Relaxed crystal structures

CdBeGe2N4 (I-4), relaxed in r2SCAN:
{"group": "I-4", "cell": {"a": 4.515, "c": 8.718}, "sites": [["Cd", "2a", 0, 0, 0], ["Be", "2c", 0, 0.5, 0.25], ["Ge", "2b", 0, 0, 0.5], ["Ge", "2d", 0, 0.5, 0.75], ["N", "8g", 0.2244, 0.2148, 0.641]]}

HgBeSi2N4 (I-4), relaxed in r2SCAN:
{"group": "I-4", "cell": {"a": 4.435, "c": 8.361}, "sites": [["Hg", "2a", 0, 0, 0], ["Be", "2c", 0, 0.5, 0.25], ["Si", "2b", 0, 0, 0.5], ["Si", "2d", 0, 0.5, 0.75], ["N", "8g", 0.1958, 0.2165, 0.6414]]}

CdBeSi2N4 (I-4), relaxed in r2SCAN:
{"group": "I-4", "cell": {"a": 4.421, "c": 8.27}, "sites": [["Cd", "2a", 0, 0, 0], ["Be", "2c", 0, 0.5, 0.25], ["Si", "2b", 0, 0, 0.5], ["Si", "2d", 0, 0.5, 0.75], ["N", "8g", 0.1997, 0.2202, 0.6397]]}

NaAlSi2N4 (I-4), relaxed in r2SCAN:
{"group": "I-4", "cell": {"a": 4.528, "c": 8.076}, "sites": [["Na", "2a", 0, 0, 0], ["Al", "2c", 0, 0.5, 0.25], ["Si", "2b", 0, 0, 0.5], ["Si", "2d", 0, 0.5, 0.75], ["N", "8g", 0.1927, 0.2249, 0.6376]]}

CdSiN2 (I-42d), relaxed in r2SCAN:
{"group": "I-42d", "cell": {"a": 4.801, "c": 8.164}, "sites": [["Cd", "4a", 0, 0, 0], ["Si", "4b", 0, 0, 0.5], ["N", "8d", 0.3429, 0.25, 0.125]]}
